Relaxed structures: Cmc21 SrBi2Ta2O9(110) on P63/mmc MoS2(0001)

1 cell of SrBi2Ta2O9(110) on 8 of MoS2(0001), with [001] along [1-100]; the film is strained by +0.1% and −0.4% in the plane and +0.3% along its normal. The learned potential PET-MAD placed the film on the substrate, for up to three pairs of terminations. DFT then relaxed up to 6 Å on each side of the interface, with the rest of the substrate held and the rest of the film rigid, and the same atoms of each slab alone.

The strained slab of Cmc21 SrBi2Ta2O9(110) alone (16 Bi, 72 O, 8 Sr and 16 Ta atoms), relaxed in r2SCAN+rVV10:
112
Lattice="0 5.4989 0 -12.6991 0 0 0 0 35.84" pbc="T T F"
O -3.077 0.027 6.908
O -7.024 0.039 7.711
O -1.187 2.069 7.733
Bi -12.689 4.046 7.715
O -4.928 1.926 7.923
Ta -2.943 1.45 8.017
Sr -4.888 4.355 8.158
O -11.17 2.818 8.504
O -11.142 5.469 8.493
Ta -6.734 1.385 8.88
O -3.038 3.114 9.416
O -2.967 0.384 9.549
O -8.437 1.751 9.531
Bi -9.641 4.097 9.549
O -0.608 4.404 9.714
Bi -11.972 1.318 9.898
O -5.935 0.283 10.148
O -6.1 3.065 10.142
Ta -2.269 4.324 10.679
O -10.535 0.09 11.098
O -10.52 2.821 11.161
Sr -4.18 1.669 11.253
O -4.109 4.426 11.486
Ta -6.21 4.338 11.576
O -8.062 4.567 11.619
O -1.783 0.285 12.007
O -1.814 3.038 12.044
Bi -8.997 1.268 12.051
O -5.943 0.407 12.829
Bi -11.351 4.024 12.927
O -5.881 3.159 13.091
O -12.321 1.717 13.342
Ta -1.487 1.592 13.409
O -3.607 1.669 13.621
O -9.876 0.062 13.776
Sr -3.542 4.324 13.842
O -9.84 2.808 13.917
Ta -5.588 1.622 14.314
O -1.611 0.223 14.781
O -1.582 2.973 14.892
O -7.314 1.678 15.064
Bi -8.295 3.993 15.104
Bi -10.82 1.269 15.325
O -11.877 4.477 15.345
O -4.935 0.184 15.487
O -4.889 2.934 15.672
Ta -0.892 4.343 16.094
O -9.31 0.033 16.502
Sr -2.933 1.575 16.57
O -9.282 2.78 16.636
O -2.896 4.417 16.794
Ta -4.988 4.37 17.005
O -6.868 4.407 17.081
O -0.615 0.361 17.367
Bi -7.781 1.258 17.487
O -0.573 3.111 17.547
O -4.734 0.407 18.244
Bi -10.143 4.024 18.343
O -4.672 3.159 18.506
Ta -0.279 1.592 18.824
O -11.112 1.717 18.758
O -2.399 1.669 19.036
O -8.667 0.062 19.191
O -8.632 2.808 19.332
Sr -2.334 4.324 19.257
Ta -4.379 1.622 19.729
O -0.402 0.223 20.196
O -0.373 2.973 20.308
O -6.106 1.678 20.48
Bi -7.087 3.993 20.52
Bi -9.612 1.269 20.741
O -10.669 4.477 20.761
O -3.726 0.184 20.902
O -3.68 2.934 21.088
Ta -12.382 4.343 21.51
O -8.101 0.033 21.918
Sr -1.724 1.575 21.985
O -8.073 2.78 22.051
O -1.687 4.417 22.209
Ta -3.78 4.37 22.421
O -5.66 4.407 22.497
O -12.105 0.361 22.782
Bi -6.573 1.258 22.902
O -12.064 3.111 22.963
O -3.492 0.338 23.757
Bi -8.953 4.013 23.797
O -3.479 3.088 23.859
O -9.917 1.815 24.202
Ta -11.763 1.572 24.259
O -1.173 1.669 24.337
Sr -1.098 4.421 24.572
O -7.434 0.065 24.663
O -7.418 2.822 24.731
Ta -3.001 1.592 25.148
O -11.881 0.335 25.709
O -12.034 3.046 25.657
Bi -5.977 4.045 25.95
O -4.667 1.673 26.118
Bi -8.325 1.326 26.282
O -2.281 3.121 26.296
O -9.539 4.514 26.269
O -2.248 0.367 26.406
Ta -11.244 4.141 26.933
O -6.804 0.058 27.329
O -6.841 2.704 27.349
Sr -0.388 1.61 27.691
Ta -2.333 4.203 27.81
O -0.345 4.666 27.886
Bi -5.278 1.29 28.109
O -10.945 2.801 28.108
O -4.116 4.783 28.056
O -2.178 2.808 28.953

The interface (16 Bi, 32 Mo, 72 O, 64 S, 8 Sr and 16 Ta atoms), relaxed in r2SCAN+rVV10:
208
Lattice="0 5.4989 0 -12.6991 0 0 0 0 60.48" pbc="T T F"
S -11.113 0.918 7.367
S -7.938 0.918 7.367
S -4.763 0.918 7.367
S -1.589 0.918 7.367
S -9.525 3.667 7.367
S -6.351 3.667 7.367
S -3.176 3.667 7.367
S -0.001 3.667 7.367
Mo -9.527 1.833 8.923
Mo -6.352 1.833 8.923
Mo -3.177 1.833 8.923
Mo -0.002 1.833 8.923
Mo -11.114 4.583 8.923
Mo -7.939 4.583 8.923
Mo -4.764 4.583 8.923
Mo -1.59 4.583 8.923
S -11.114 0.918 10.478
S -7.939 0.918 10.478
S -4.764 0.918 10.478
S -1.589 0.918 10.478
S -9.526 3.668 10.478
S -6.352 3.668 10.478
S -3.177 3.668 10.478
S -0.002 3.668 10.478
S -9.524 1.833 13.528
S -6.349 1.833 13.528
S -3.175 1.833 13.528
S 0 1.833 13.528
S -11.112 4.582 13.528
S -7.937 4.582 13.528
S -4.762 4.582 13.528
S -1.587 4.582 13.528
Mo -11.112 0.916 15.084
Mo -7.937 0.916 15.084
Mo -4.762 0.916 15.084
Mo -1.587 0.916 15.084
Mo -9.524 3.666 15.084
Mo -6.349 3.666 15.084
Mo -3.175 3.666 15.084
Mo 0 3.666 15.084
S -9.524 1.833 16.639
S -6.349 1.833 16.639
S -3.175 1.833 16.639
S 0 1.833 16.639
S -11.112 4.582 16.639
S -7.937 4.582 16.639
S -4.762 4.582 16.639
S -1.587 4.582 16.639
S -11.112 0.916 19.729
S -7.937 0.916 19.729
S -4.762 0.916 19.729
S -1.587 0.916 19.729
S -9.524 3.666 19.729
S -6.349 3.666 19.729
S -3.175 3.666 19.729
S 0 3.666 19.729
Mo -9.524 1.833 21.285
Mo -6.349 1.833 21.285
Mo -3.175 1.833 21.285
Mo 0 1.833 21.285
Mo -11.112 4.582 21.285
Mo -7.937 4.582 21.285
Mo -4.762 4.582 21.285
Mo -1.587 4.582 21.285
S -11.112 0.916 22.841
S -7.937 0.916 22.841
S -4.762 0.916 22.841
S -1.587 0.916 22.841
S -9.524 3.666 22.841
S -6.349 3.666 22.841
S -3.175 3.666 22.841
S 0 3.666 22.841
S -12.676 1.826 25.897
S -9.51 1.822 25.911
S -6.345 1.833 25.936
S -3.176 1.83 25.904
S -11.089 4.566 25.909
S -7.919 4.561 25.934
S -4.764 4.572 25.94
S -1.579 4.565 25.898
Mo -1.57 0.905 27.436
Mo -11.095 0.899 27.459
Mo -7.939 0.901 27.473
Mo -4.753 0.911 27.48
Mo -9.517 3.649 27.48
Mo -12.683 3.661 27.457
Mo -6.342 3.658 27.511
Mo -3.157 3.662 27.473
S -12.684 1.823 29.002
S -9.528 1.813 29.03
S -6.362 1.805 29.031
S -3.137 1.817 28.985
S -11.105 4.571 29.027
S -7.945 4.575 29.05
S -1.561 4.584 29.014
S -4.733 4.588 29.057
O -4.605 2.342 31.185
Bi -1.503 1.599 31.969
O -8.611 2.418 32.024
O -2.533 3.952 32.153
O -6.468 4.241 32.183
Sr -6.443 1.219 32.346
Ta -4.41 3.798 32.264
O -0.006 0.189 32.67
O -12.643 2.833 32.674
Ta -8.277 3.82 33.137
O -4.435 0.019 33.48
Bi -11.165 1.449 33.749
O -9.982 4.287 33.727
O -4.574 2.752 33.794
O -2.097 1.484 34
Bi -0.842 4.248 34.044
O -7.599 0.029 34.233
O -7.596 2.763 34.528
Ta -3.787 1.22 34.885
O -12.081 0.072 35.283
O -12.037 2.823 35.341
Sr -5.716 4.092 35.442
O -5.625 1.204 35.648
Ta -7.782 1.188 35.775
O -9.626 1.17 35.864
O -3.321 5.278 36.112
Bi -10.56 4.332 36.199
O -3.341 2.532 36.31
O -7.471 5.196 37.015
Bi -0.181 1.579 37.113
O -7.409 2.444 37.277
O -1.15 3.886 37.529
Ta -3.015 4.011 37.595
O -5.136 3.934 37.807
O -11.404 0.041 37.962
Sr -5.071 1.279 38.028
O -11.368 2.794 38.103
Ta -7.116 3.981 38.499
O -3.139 5.38 38.967
O -3.11 2.63 39.078
Bi -9.824 1.61 39.29
O -8.842 3.925 39.25
O -0.707 1.126 39.531
Bi -12.349 4.334 39.511
O -6.463 5.418 39.673
O -6.417 2.669 39.858
Ta -2.42 1.26 40.28
O -10.838 0.071 40.688
O -10.81 2.822 40.822
Sr -4.461 4.028 40.755
O -4.424 1.185 40.98
Ta -6.517 1.232 41.191
O -8.396 1.196 41.267
O -2.143 5.241 41.553
O -2.102 2.492 41.733
Bi -9.309 4.344 41.673
O -6.263 5.196 42.43
Bi -11.671 1.579 42.529
O -6.201 2.444 42.693
O -12.641 3.886 42.944
Ta -1.807 4.011 43.01
O -3.927 3.934 43.222
O -10.195 0.041 43.377
Sr -3.862 1.279 43.443
O -10.16 2.794 43.518
Ta -5.907 3.981 43.915
O -1.93 5.38 44.382
O -1.902 2.63 44.493
Bi -8.615 1.61 44.706
O -7.634 3.925 44.666
O -12.197 1.126 44.947
Bi -11.14 4.334 44.927
O -5.255 5.418 45.088
O -5.209 2.669 45.273
Ta -1.212 1.26 45.696
O -9.63 0.071 46.104
O -9.602 2.822 46.237
Sr -3.252 4.028 46.171
O -3.216 1.185 46.395
Ta -5.308 1.232 46.606
O -7.188 1.196 46.683
O -0.934 5.241 46.968
O -0.893 2.492 47.149
Bi -8.101 4.344 47.088
O -5.006 5.262 47.892
Bi -10.458 1.601 48.027
O -5.024 2.5 48.124
O -11.411 3.943 48.317
Ta -0.549 3.948 48.429
O -2.719 3.932 48.542
Sr -2.61 1.324 48.752
O -8.957 0.101 48.852
O -8.936 2.861 48.914
Ta -4.532 3.93 49.329
O -0.775 5.485 49.705
O -0.716 2.773 49.955
Bi -7.459 1.583 50.158
O -6.194 4.249 50.261
O -11.043 1.464 50.403
O -3.701 5.449 50.437
Bi -9.836 4.283 50.454
O -3.879 2.754 50.735
Ta -0.054 1.06 51.056
O -8.371 0.154 51.524
O -8.306 3.016 51.526
Ta -3.885 1.018 51.937
Sr -1.875 3.97 51.885
O -5.779 1.164 52.042
O -1.842 1.5 52.01
O -12.403 5.178 52.184
Bi -6.812 4.448 52.261
O -3.642 5.187 53.145

The strained slab of Cmc21 SrBi2Ta2O9(110) alone (16 Bi, 72 O, 8 Sr and 16 Ta atoms), relaxed in r2SCAN+rVV10:
112
Lattice="0 5.4989 0 -12.6991 0 0 0 0 35.84" pbc="T T F"
O -4.681 2.441 6.875
Bi -1.51 1.69 7.776
O -8.623 2.401 7.901
O -2.551 3.88 8.01
O -6.497 4.256 8.014
Sr -6.449 1.22 8.144
Ta -4.446 3.765 8.09
O -0.037 0.241 8.528
O -12.646 2.878 8.516
Ta -8.282 3.817 8.989
O -4.442 5.482 9.315
Bi -11.178 1.472 9.591
O -4.663 2.678 9.572
O -9.988 4.286 9.583
O -2.147 1.507 9.772
Bi -0.853 4.288 9.89
O -7.598 0.043 10.064
O -7.599 2.777 10.391
Ta -3.803 1.203 10.711
O -12.084 0.08 11.128
O -12.052 2.828 11.18
Sr -5.709 4.077 11.276
O -5.622 1.186 11.491
Ta -7.788 1.184 11.612
O -9.63 1.162 11.71
Bi -10.559 4.334 12.034
O -3.303 5.298 11.955
O -3.358 2.561 12.101
Bi -0.18 1.574 12.949
O -7.471 5.191 12.85
O -7.409 2.438 13.113
O -1.15 3.88 13.364
Ta -3.015 4.006 13.431
O -5.135 3.928 13.642
O -11.404 0.036 13.798
Sr -5.071 1.274 13.864
O -11.368 2.789 13.939
Ta -7.116 3.975 14.335
O -3.139 5.374 14.803
O -3.11 2.624 14.914
Bi -9.823 1.604 15.126
O -8.842 3.919 15.086
Bi -12.348 4.329 15.347
O -0.707 1.12 15.367
O -6.463 5.413 15.509
O -6.417 2.663 15.694
Ta -2.42 1.255 16.116
O -10.838 0.066 16.524
Sr -4.461 4.023 16.591
O -10.81 2.817 16.657
O -4.424 1.18 16.816
Ta -6.516 1.227 17.027
O -8.396 1.19 17.103
O -2.143 5.236 17.389
Bi -9.309 4.339 17.508
O -2.101 2.486 17.569
O -6.262 5.191 18.266
Bi -11.671 1.574 18.364
O -6.2 2.438 18.528
O -12.64 3.88 18.78
Ta -1.807 4.006 18.846
O -3.927 3.928 19.058
O -10.195 0.036 19.213
Sr -3.862 1.274 19.279
O -10.16 2.789 19.354
Ta -5.907 3.975 19.751
O -1.93 5.374 20.218
O -1.901 2.624 20.329
Bi -8.615 1.604 20.542
O -7.634 3.919 20.501
O -12.197 1.12 20.782
Bi -11.14 4.329 20.762
O -5.254 5.413 20.924
O -5.209 2.663 21.109
Ta -1.211 1.255 21.531
O -9.63 0.066 21.939
Sr -3.252 4.023 22.006
O -9.601 2.817 22.073
O -3.215 1.18 22.231
Ta -5.308 1.227 22.442
O -7.188 1.19 22.519
O -0.934 5.236 22.804
Bi -8.101 4.339 22.924
O -0.893 2.486 22.984
O -5.005 5.256 23.727
Bi -10.457 1.596 23.863
O -5.023 2.495 23.96
O -11.411 3.937 24.153
Ta -0.549 3.943 24.265
O -2.718 3.927 24.378
Sr -2.61 1.319 24.587
O -8.957 0.096 24.688
O -8.935 2.856 24.75
Ta -4.531 3.925 25.165
O -0.775 5.48 25.54
O -0.716 2.768 25.79
Bi -7.459 1.578 25.994
O -6.194 4.244 26.097
O -11.043 1.458 26.239
Bi -9.836 4.278 26.29
O -3.701 5.443 26.272
O -3.879 2.749 26.571
Ta -0.053 1.054 26.892
O -8.371 0.148 27.36
O -8.306 3.011 27.362
Sr -1.875 3.965 27.72
Ta -3.885 1.013 27.772
O -1.842 1.495 27.846
O -5.779 1.159 27.877
O -12.403 5.173 28.02
Bi -6.812 4.442 28.097
O -3.641 5.181 28.98

The interface (16 Bi, 32 Mo, 72 O, 64 S, 8 Sr and 16 Ta atoms), relaxed in r2SCAN+rVV10:
208
Lattice="0 5.4989 0 -12.6991 0 0 0 0 60.48" pbc="T T F"
S -11.113 0.918 7.135
S -7.938 0.918 7.135
S -4.763 0.918 7.135
S -1.589 0.918 7.135
S -9.525 3.667 7.135
S -6.351 3.667 7.135
S -3.176 3.667 7.135
S -0.001 3.667 7.135
Mo -9.527 1.833 8.691
Mo -6.352 1.833 8.691
Mo -3.177 1.833 8.691
Mo -0.002 1.833 8.691
Mo -11.114 4.583 8.691
Mo -7.939 4.583 8.691
Mo -4.764 4.583 8.691
Mo -1.59 4.583 8.691
S -11.114 0.918 10.246
S -7.939 0.918 10.246
S -4.764 0.918 10.246
S -1.589 0.918 10.246
S -9.526 3.668 10.246
S -6.352 3.668 10.246
S -3.177 3.668 10.246
S -0.002 3.668 10.246
S -9.524 1.833 13.296
S -6.349 1.833 13.296
S -3.175 1.833 13.296
S 0 1.833 13.296
S -11.112 4.582 13.296
S -7.937 4.582 13.296
S -4.762 4.582 13.296
S -1.587 4.582 13.296
Mo -11.112 0.916 14.852
Mo -7.937 0.916 14.852
Mo -4.762 0.916 14.852
Mo -1.587 0.916 14.852
Mo -9.524 3.666 14.852
Mo -6.349 3.666 14.852
Mo -3.175 3.666 14.852
Mo 0 3.666 14.852
S -9.524 1.833 16.407
S -6.349 1.833 16.407
S -3.175 1.833 16.407
S 0 1.833 16.407
S -11.112 4.582 16.407
S -7.937 4.582 16.407
S -4.762 4.582 16.407
S -1.587 4.582 16.407
S -11.112 0.916 19.497
S -7.937 0.916 19.497
S -4.762 0.916 19.497
S -1.587 0.916 19.497
S -9.524 3.666 19.497
S -6.349 3.666 19.497
S -3.175 3.666 19.497
S 0 3.666 19.497
Mo -9.524 1.833 21.053
Mo -6.349 1.833 21.053
Mo -3.175 1.833 21.053
Mo 0 1.833 21.053
Mo -11.112 4.582 21.053
Mo -7.937 4.582 21.053
Mo -4.762 4.582 21.053
Mo -1.587 4.582 21.053
S -11.112 0.916 22.609
S -7.937 0.916 22.609
S -4.762 0.916 22.609
S -1.587 0.916 22.609
S -9.524 3.666 22.609
S -6.349 3.666 22.609
S -3.175 3.666 22.609
S 0 3.666 22.609
S -0.009 1.85 25.647
S -1.621 4.595 25.648
S -9.524 1.848 25.692
S -6.371 1.849 25.711
S -3.217 1.851 25.666
S -11.105 4.602 25.669
S -7.941 4.598 25.708
S -4.795 4.599 25.704
Mo -11.129 0.938 27.225
Mo -1.612 0.935 27.193
Mo -9.534 3.677 27.247
Mo -3.19 3.678 27.23
Mo -0.022 3.694 27.192
Mo -7.954 0.929 27.265
Mo -4.777 0.936 27.259
Mo -6.367 3.676 27.27
S -0.046 1.876 28.732
S -9.557 1.847 28.812
S -6.365 1.84 28.823
S -3.163 1.849 28.775
S -11.142 4.589 28.766
S -7.959 4.593 28.825
S -4.761 4.595 28.817
S -1.597 4.61 28.767
O -4.526 1.654 31.263
Bi -11.815 0.706 31.632
O -1.69 1.09 31.985
O -8.261 2.572 32.191
O -9.848 0.141 32.442
Ta -3.429 0.946 32.501
Sr -6.005 3.491 32.473
O -6.574 0.47 32.947
O -12.473 4.847 33.025
Ta -8.306 1.052 33.201
O -11.87 2.05 33.191
O -3.863 4.748 33.358
O -3.813 2.072 33.95
Bi -10.848 3.875 34.043
Bi -0.571 1.115 34.641
O -8.387 4.93 34.668
O -8.177 2.059 34.865
O -5.818 3.618 35.105
Ta -3.545 3.72 35.094
O -1.731 3.766 35.096
Sr -5.745 0.981 35.455
O -11.841 5.237 35.56
O -11.92 2.539 35.698
Ta -7.712 3.717 35.929
O -3.791 5.15 36.372
O -3.68 2.397 36.584
O -9.403 3.536 36.838
Bi -10.284 1.325 36.853
O -1.292 0.838 37.026
Bi -0.179 3.996 37.093
O -7.016 5.096 37.163
O -6.986 2.367 37.355
Ta -2.988 0.958 37.777
O -11.407 5.268 38.185
O -11.379 2.52 38.318
Sr -5.029 3.726 38.252
O -4.992 0.883 38.477
Ta -7.085 0.93 38.688
O -8.965 0.894 38.764
O -2.711 4.939 39.05
O -2.67 2.19 39.23
Bi -9.878 4.042 39.169
O -6.831 4.894 39.927
Bi -12.239 1.277 40.025
O -6.769 2.142 40.189
O -0.51 3.584 40.441
Ta -2.375 3.709 40.507
O -4.495 3.632 40.719
Sr -4.431 0.977 40.94
O -10.764 5.238 40.874
O -10.728 2.492 41.015
Ta -6.476 3.679 41.412
O -2.499 5.078 41.879
O -2.47 2.328 41.99
Bi -9.184 1.308 42.202
O -8.202 3.623 42.162
O -0.067 0.824 42.443
Bi -11.709 4.032 42.423
O -5.823 5.116 42.585
O -5.777 2.367 42.77
Ta -1.78 0.958 43.192
O -10.198 5.268 43.6
O -10.17 2.52 43.734
Sr -3.821 3.726 43.667
O -3.784 0.883 43.892
Ta -5.876 0.93 44.103
O -7.756 0.894 44.179
O -1.503 4.939 44.465
O -1.461 2.19 44.645
Bi -8.669 4.042 44.585
O -5.622 4.894 45.342
Bi -11.031 1.277 45.441
O -5.561 2.142 45.605
O -12 3.584 45.856
Ta -1.167 3.709 45.922
O -3.287 3.632 46.134
O -9.555 5.238 46.289
Sr -3.222 0.977 46.355
O -9.52 2.492 46.43
Ta -5.267 3.679 46.827
O -1.29 5.078 47.294
O -1.261 2.328 47.406
Bi -7.975 1.308 47.618
O -6.994 3.623 47.578
O -11.565 0.784 47.748
Bi -10.63 4.063 47.745
O -4.595 5.155 48.009
O -4.484 2.406 48.246
Ta -0.537 0.979 48.663
O -9.04 5.333 48.954
O -9.097 2.52 49.085
Sr -2.508 3.723 49.142
O -2.462 0.898 49.483
Ta -4.678 0.965 49.515
O -6.511 1.015 49.553
O -0.107 4.839 49.744
O -12.569 2.208 49.911
Bi -7.701 3.92 50.052
Bi -10.136 1.144 50.573
O -4.386 4.819 50.648
O -4.381 1.984 51.268
Ta -12.671 3.826 51.402
O -9.151 4.809 51.468
O -8.544 2.115 51.646
O -1.697 3.244 51.646
Sr -2.289 0.719 52.139
Ta -4.811 3.699 52.095
O -11.159 2.908 52.222
O -0.012 5.357 52.391
O -6.579 3.859 52.523
Bi -9.237 3.465 53.027
O -3.755 4.394 53.364

The strained slab of Cmc21 SrBi2Ta2O9(110) alone (16 Bi, 72 O, 8 Sr and 16 Ta atoms), relaxed in r2SCAN+rVV10:
112
Lattice="0 5.4989 0 -12.6991 0 0 0 0 35.84" pbc="T T F"
O -4.536 1.566 6.844
Bi -12.017 0.787 7.227
O -1.685 1.111 7.576
O -8.308 2.608 7.877
O -9.97 0.215 8.118
Ta -3.438 0.95 8.105
Sr -6.032 3.478 8.124
O -6.654 0.46 8.575
O -12.55 4.874 8.598
Ta -8.377 1.065 8.848
O -11.988 2.112 8.783
O -3.883 4.772 8.988
O -3.888 2.103 9.521
Bi -10.887 3.953 9.581
Bi -0.616 1.182 10.303
O -8.455 4.924 10.306
O -8.213 2.049 10.525
O -5.856 3.629 10.729
Ta -3.584 3.712 10.714
O -1.768 3.684 10.709
Sr -5.78 0.975 11.071
O -11.876 5.248 11.155
O -11.933 2.54 11.326
Ta -7.755 3.718 11.561
O -3.803 5.144 11.992
O -3.732 2.382 12.195
Bi -10.309 1.334 12.47
O -9.433 3.536 12.487
O -1.32 0.869 12.657
Bi -0.184 3.997 12.708
O -7.046 5.098 12.789
O -7.017 2.369 12.98
Ta -3.019 0.96 13.402
O -11.438 5.27 13.81
O -11.409 2.522 13.944
Sr -5.06 3.728 13.878
O -5.023 0.885 14.102
Ta -7.116 0.932 14.313
O -8.996 0.896 14.39
O -2.742 4.941 14.675
Bi -9.909 4.045 14.795
O -2.701 2.192 14.855
O -6.862 4.896 15.552
Bi -12.271 1.279 15.651
O -6.8 2.144 15.815
O -0.541 3.586 16.066
Ta -2.406 3.711 16.133
O -4.526 3.634 16.344
O -10.795 5.24 16.5
Sr -4.462 0.979 16.565
O -10.759 2.494 16.64
Ta -6.507 3.681 17.037
O -2.53 5.08 17.505
O -2.501 2.33 17.616
Bi -9.214 1.31 17.828
O -8.233 3.625 17.788
Bi -11.739 4.034 18.049
O -0.098 0.826 18.069
O -5.854 5.118 18.21
O -5.808 2.369 18.396
Ta -1.811 0.96 18.818
O -10.229 5.27 19.226
Sr -3.852 3.728 19.293
O -10.201 2.522 19.359
O -3.815 0.885 19.518
Ta -5.907 0.932 19.729
O -7.787 0.896 19.805
O -1.534 4.941 20.09
Bi -8.7 4.045 20.21
O -1.492 2.192 20.271
O -5.653 4.896 20.968
Bi -11.062 1.279 21.066
O -5.591 2.144 21.23
O -12.031 3.586 21.482
Ta -1.198 3.711 21.548
O -3.318 3.634 21.76
O -9.586 5.24 21.915
Sr -3.253 0.979 21.981
O -9.551 2.494 22.056
Ta -5.298 3.681 22.453
O -1.321 5.08 22.92
O -1.292 2.33 23.031
Bi -8.006 1.31 23.243
O -7.025 3.625 23.203
O -11.596 0.786 23.373
Bi -10.662 4.065 23.371
O -4.626 5.157 23.635
O -4.514 2.408 23.871
Ta -0.568 0.981 24.289
O -9.071 5.335 24.579
O -9.128 2.522 24.71
Sr -2.539 3.725 24.768
O -2.493 0.9 25.109
Ta -4.708 0.967 25.14
O -6.542 1.017 25.178
O -0.138 4.841 25.369
O -12.6 2.21 25.537
Bi -7.731 3.922 25.677
Bi -10.167 1.146 26.199
O -4.418 4.822 26.274
O -4.412 1.986 26.894
Ta -0.003 3.828 27.028
O -9.182 4.811 27.093
O -8.575 2.117 27.272
O -1.728 3.246 27.271
Ta -4.842 3.701 27.72
Sr -2.32 0.721 27.764
O -11.19 2.91 27.847
O -0.043 5.359 28.016
O -6.61 3.861 28.149
Bi -9.268 3.467 28.653
O -3.786 4.396 28.989
